Relaxed structures from a DFT study of the etch step SF4(g) → F (on 1 Ti) + SF3 (on 1 O) (SF4 breaking its S-F bond) on bare rutile TiO2(110)

They can include metastable forms and reference structures, such as a clean host or a free molecule. Learned potentials proposed many of the starting structures, and made any amorphous part.

A slab (F4H12O78STi36), relaxed in r2SCAN+rVV10 with the first 54 atoms held:
131
Lattice="10.9719 0 0 3.3121 10.4601 0 0 0 27.5" pbc="T T F"
H 0.693 0.504 6
H 3.074 2.247 6
H 5.455 3.991 6
H 7.835 5.734 6
H 10.216 7.477 6
H 12.597 9.221 6
H 6.201 1.511 6.433
O 2.484 1.582 6.391
O 4.865 3.325 6.391
H 8.581 3.255 6.433
H 10.962 4.998 6.433
O 7.245 5.068 6.391
H 2.371 6.741 6.433
O 9.626 6.812 6.391
H 4.751 8.485 6.433
O 12.007 8.555 6.391
H 7.132 10.228 6.433
O 3.415 10.299 6.391
O 6.676 0.872 7.001
O 9.057 2.615 7.001
O 11.438 4.358 7.001
O 2.846 6.102 7.001
O 5.227 7.845 7.001
O 7.608 9.588 7.001
Ti 0 0 8.27
Ti 5.486 0 8.27
O 9.032 0.152 8.27
O 4.321 1.591 8.27
Ti 2.381 1.743 8.27
Ti 7.867 1.743 8.27
O 11.413 1.895 8.27
O 6.701 3.335 8.27
Ti 4.761 3.487 8.27
Ti 10.247 3.487 8.27
O 2.821 3.639 8.27
O 9.082 5.078 8.27
Ti 1.656 5.23 8.27
Ti 7.142 5.23 8.27
O 5.202 5.382 8.27
O 11.463 6.821 8.27
Ti 4.037 6.973 8.27
Ti 9.523 6.973 8.27
O 7.583 7.125 8.27
O 2.871 8.565 8.27
Ti 6.417 8.717 8.27
Ti 11.903 8.717 8.27
O 9.963 8.869 8.27
O 5.252 10.308 8.27
O 6.676 0.872 9.538
O 9.057 2.615 9.538
O 11.438 4.358 9.538
O 2.846 6.102 9.538
O 5.227 7.845 9.538
O 7.608 9.588 9.538
O 2.389 1.719 10.305
O 4.785 3.477 10.299
O 7.162 5.219 10.306
O 9.542 6.961 10.301
O 11.939 8.714 10.31
O 3.332 10.444 10.32
Ti 3.599 2.567 11.436
Ti 10.766 7.82 11.442
Ti 1.213 0.811 11.508
O 2.432 4.179 11.543
Ti 5.993 4.314 11.466
O 4.812 5.92 11.549
Ti 8.381 6.061 11.465
O 7.195 7.666 11.548
O 9.578 9.411 11.545
Ti 13.158 9.559 11.517
O 8.64 0.695 11.559
O 4.738 1.027 11.555
O 11.023 2.44 11.552
O 7.12 2.774 11.556
O 9.501 4.518 11.554
O 11.884 6.259 11.554
O 3.292 7.999 11.576
O 5.674 9.743 11.575
Ti 6.705 0.839 11.681
Ti 9.093 2.574 11.668
Ti 11.472 4.327 11.669
Ti 2.876 6.067 11.686
Ti 5.265 7.8 11.686
Ti 7.641 9.552 11.682
O 2.405 1.752 12.826
O 4.775 3.478 12.837
O 7.157 5.224 12.844
O 9.539 6.967 12.84
O 11.907 8.695 12.839
O 3.327 10.456 12.88
O 6.686 0.862 13.526
O 9.073 2.611 13.518
O 11.452 4.353 13.521
O 2.864 6.069 13.533
O 5.257 7.805 13.53
O 7.648 9.561 13.527
Ti 2.409 1.725 14.612
Ti 4.779 3.472 14.627
Ti 7.153 5.221 14.636
Ti 9.541 6.967 14.63
Ti 11.918 8.702 14.631
Ti 3.333 10.436 14.765
O 9.049 0.089 14.906
O 11.487 1.87 14.943
O 2.847 8.57 14.928
O 5.272 10.335 14.881
O 4.319 1.62 14.956
Ti 7.877 1.723 14.998
O 6.695 3.364 14.959
Ti 10.246 3.494 14.96
O 2.877 3.584 14.966
O 9.068 5.104 14.963
Ti 1.673 5.21 15.015
O 5.251 5.327 14.973
O 11.442 6.835 14.965
Ti 4.053 6.952 15.013
O 7.63 7.069 14.974
Ti 6.435 8.697 15.005
O 10.007 8.811 14.969
Ti 8.811 10.443 15.011
O 6.7 0.858 16.074
O 9.095 2.583 16.061
O 11.457 4.302 16.075
O 2.858 6.083 16.08
O 5.231 7.849 16.072
O 7.614 9.584 16.076
F 0.048 0.071 16.854
F 1.887 1.412 17.497
S 11.353 1.701 17.792
F 11.741 2.941 18.714
F 11.172 0.8 19.037

A slab (F4H12O78STi36), relaxed in r2SCAN+rVV10 with the first 54 atoms held:
131
Lattice="10.9719 0 0 3.3121 10.4601 0 0 0 27.5" pbc="T T F"
H 0.693 0.504 6
H 3.074 2.247 6
H 5.455 3.991 6
H 7.835 5.734 6
H 10.216 7.477 6
H 12.597 9.221 6
H 6.201 1.511 6.433
O 2.484 1.582 6.391
O 4.865 3.325 6.391
H 8.581 3.255 6.433
H 10.962 4.998 6.433
O 7.245 5.068 6.391
H 2.371 6.741 6.433
O 9.626 6.812 6.391
H 4.751 8.485 6.433
O 12.007 8.555 6.391
H 7.132 10.228 6.433
O 3.415 10.299 6.391
O 6.676 0.872 7.001
O 9.057 2.615 7.001
O 11.438 4.358 7.001
O 2.846 6.102 7.001
O 5.227 7.845 7.001
O 7.608 9.588 7.001
Ti 0 0 8.27
Ti 5.486 0 8.27
O 9.032 0.152 8.27
O 4.321 1.591 8.27
Ti 2.381 1.743 8.27
Ti 7.867 1.743 8.27
O 11.413 1.895 8.27
O 6.701 3.335 8.27
Ti 4.761 3.487 8.27
Ti 10.247 3.487 8.27
O 2.821 3.639 8.27
O 9.082 5.078 8.27
Ti 1.656 5.23 8.27
Ti 7.142 5.23 8.27
O 5.202 5.382 8.27
O 11.463 6.821 8.27
Ti 4.037 6.973 8.27
Ti 9.523 6.973 8.27
O 7.583 7.125 8.27
O 2.871 8.565 8.27
Ti 6.417 8.717 8.27
Ti 11.903 8.717 8.27
O 9.963 8.869 8.27
O 5.252 10.308 8.27
O 6.676 0.872 9.538
O 9.057 2.615 9.538
O 11.438 4.358 9.538
O 2.846 6.102 9.538
O 5.227 7.845 9.538
O 7.608 9.588 9.538
O 2.391 1.723 10.31
O 4.784 3.476 10.302
O 7.162 5.218 10.308
O 9.538 6.957 10.301
O 11.935 8.712 10.303
O 3.336 10.451 10.316
Ti 3.602 2.571 11.449
Ti 10.762 7.812 11.439
Ti 1.217 0.825 11.504
O 2.432 4.18 11.547
Ti 5.987 4.321 11.467
O 4.814 5.921 11.549
Ti 8.371 6.067 11.469
O 9.576 9.41 11.545
Ti 13.15 9.566 11.493
O 8.643 0.694 11.557
O 4.74 1.028 11.558
O 11.023 2.439 11.562
O 7.119 2.773 11.56
O 9.501 4.518 11.561
O 11.883 6.26 11.555
O 7.195 7.665 11.55
O 3.292 8.001 11.568
O 5.673 9.745 11.573
Ti 6.708 0.841 11.681
Ti 9.087 2.586 11.683
Ti 11.469 4.327 11.685
Ti 2.879 6.068 11.681
Ti 5.259 7.814 11.683
Ti 7.644 9.555 11.685
O 2.41 1.748 12.837
O 4.776 3.479 12.842
O 7.156 5.223 12.847
O 9.539 6.968 12.84
O 11.906 8.702 12.822
O 3.326 10.45 12.873
O 6.687 0.858 13.529
O 9.066 2.608 13.528
O 11.456 4.355 13.53
O 2.868 6.074 13.529
O 5.254 7.815 13.528
O 7.642 9.564 13.53
Ti 2.404 1.735 14.629
Ti 4.779 3.474 14.634
Ti 7.159 5.221 14.641
Ti 9.539 6.962 14.631
Ti 11.918 8.7 14.606
Ti 3.336 10.458 14.732
O 9.053 0.088 14.931
O 11.476 1.866 14.913
O 2.84 8.57 14.925
O 5.269 10.345 14.905
O 4.32 1.624 14.961
Ti 7.881 1.738 15
O 6.692 3.364 14.968
Ti 10.266 3.48 15.009
O 2.877 3.594 14.97
O 9.068 5.104 14.965
Ti 1.676 5.219 15.014
O 5.251 5.331 14.976
O 11.446 6.846 14.959
Ti 4.059 6.957 15.001
O 7.628 7.071 14.973
Ti 6.438 8.707 15.009
O 10.008 8.811 14.971
Ti 8.821 10.448 15.015
O 6.711 0.847 16.083
O 9.091 2.577 16.073
O 11.457 4.343 16.077
O 2.854 6.113 16.083
O 5.223 7.859 16.073
O 7.621 9.582 16.077
F 3.346 10.452 16.876
S 13.042 9.518 17.805
F 9.529 0.372 18.582
F 3.262 8.903 18.559
F 12.007 8.761 18.775
